Relaxed crystal structures

CsMnI3 (P63/mmc), relaxed in PBE:
{"group": "P6_3/mmc", "cell": {"a": 8.372, "c": 6.965}, "sites": [["Cs", "2c", "1/3", "2/3", 0.25], ["Mn", "2a", 0, 0, 0], ["I", "6h", 0.8396, 0.6792, 0.25]]}

CsCrI3 (C2/c), relaxed in PBE:
{"group": "C2/c", "cell": {"a": 8.38, "b": 14.214, "c": 7.108, "beta": 90.64}, "sites": [["Cs", "4e", 0, 0.3391, 0.25], ["Cr", "4a", 0, 0, 0], ["I", "4e", 0, -0.1507, 0.25], ["I", "8f", 0.242, 0.0848, 0.2983]]}

Cs3Cr2I9 (R3m), relaxed in PBE:
{"group": "R3m", "cell": {"a": 8.261, "c": 31.734}, "sites": [["Cs", "3a", 0, 0, 0.6667], ["Cs", "3a", 0, 0, 0.4561], ["Cs", "3a", 0, 0, 0.2095], ["Cr", "3a", 0, 0, 0.0571], ["Cr", "3a", 0, 0, -0.0566], ["I", "9b", 0.1508, -0.1508, 0.0004], ["I", "9b", -0.1576, 0.1576, 0.104], ["I", "9b", -0.1591, 0.1591, -0.1024]]}

Cs3Cr2Br9 (R3m), relaxed in PBE:
{"group": "R3m", "cell": {"a": 7.727, "c": 29.409}, "sites": [["Cs", "3a", 0, 0, 0.6667], ["Cs", "3a", 0, 0, 0.4557], ["Cs", "3a", 0, 0, 0.2117], ["Cr", "3a", 0, 0, 0.0561], ["Cr", "3a", 0, 0, -0.057], ["Br", "9b", 0.1489, -0.1489, -0.0003], ["Br", "9b", -0.1541, 0.1541, 0.1023], ["Br", "9b", -0.1558, 0.1558, -0.1021]]}

Cs3Cr2I3Br6 (R3m), relaxed in PBE:
{"group": "R3m", "cell": {"a": 7.927, "c": 30.071}, "sites": [["Cs", "3a", 0, 0, 0.6667], ["Cs", "3a", 0, 0, 0.461], ["Cs", "3a", 0, 0, 0.209], ["Cr", "3a", 0, 0, 0.0599], ["Cr", "3a", 0, 0, -0.0607], ["I", "9b", 0.1561, -0.1561, -0.0003], ["Br", "9b", -0.1518, 0.1518, 0.1043], ["Br", "9b", -0.1539, 0.1539, -0.1039]]}

Cs3Cr2Br3Cl6 (R3m), relaxed in PBE:
{"group": "R3m", "cell": {"a": 7.493, "c": 28.349}, "sites": [["Cs", "3a", 0, 0, 0.6667], ["Cs", "3a", 0, 0, 0.4588], ["Cs", "3a", 0, 0, 0.2112], ["Cr", "3a", 0, 0, 0.0581], ["Cr", "3a", 0, 0, -0.0612], ["Br", "9b", 0.1525, -0.1525, -0.0014], ["Cl", "9b", -0.1492, 0.1492, 0.1019], ["Cl", "9b", -0.1515, 0.1515, -0.1036]]}

CsCoCl3 (P63/mmc), relaxed in PBE:
{"group": "P6_3/mmc", "cell": {"a": 7.396, "c": 5.948}, "sites": [["Cs", "2c", "1/3", "2/3", 0.25], ["Co", "2a", 0, 0, 0], ["Cl", "6h", 0.8491, 0.6982, 0.25]]}

CsMnCl3 (R-3m), relaxed in PBE:
{"group": "R-3m", "cell": {"a": 7.408, "c": 27.351}, "sites": [["Cs", "3a", 0, 0, 0], ["Cs", "6c", 0, 0, 0.2201], ["Mn", "3b", 0, 0, 0.5], ["Mn", "6c", 0, 0, 0.3844], ["Cl", "9e", 0.5, 0, 0], ["Cl", "18h", 0.155, -0.155, 0.5574]]}

CsCrCl4 (C2/c), relaxed in PBE:
{"group": "C2/c", "cell": {"a": 9.731, "b": 15.601, "c": 6.257, "beta": 98.32}, "sites": [["Cs", "4e", 0, 0.2782, 0.75], ["Cr", "4e", 0, 0.0576, 0.25], ["Cl", "8f", 0.1541, 0.1614, 0.1674], ["Cl", "8f", 0.1327, 0.0516, 0.6025]]}
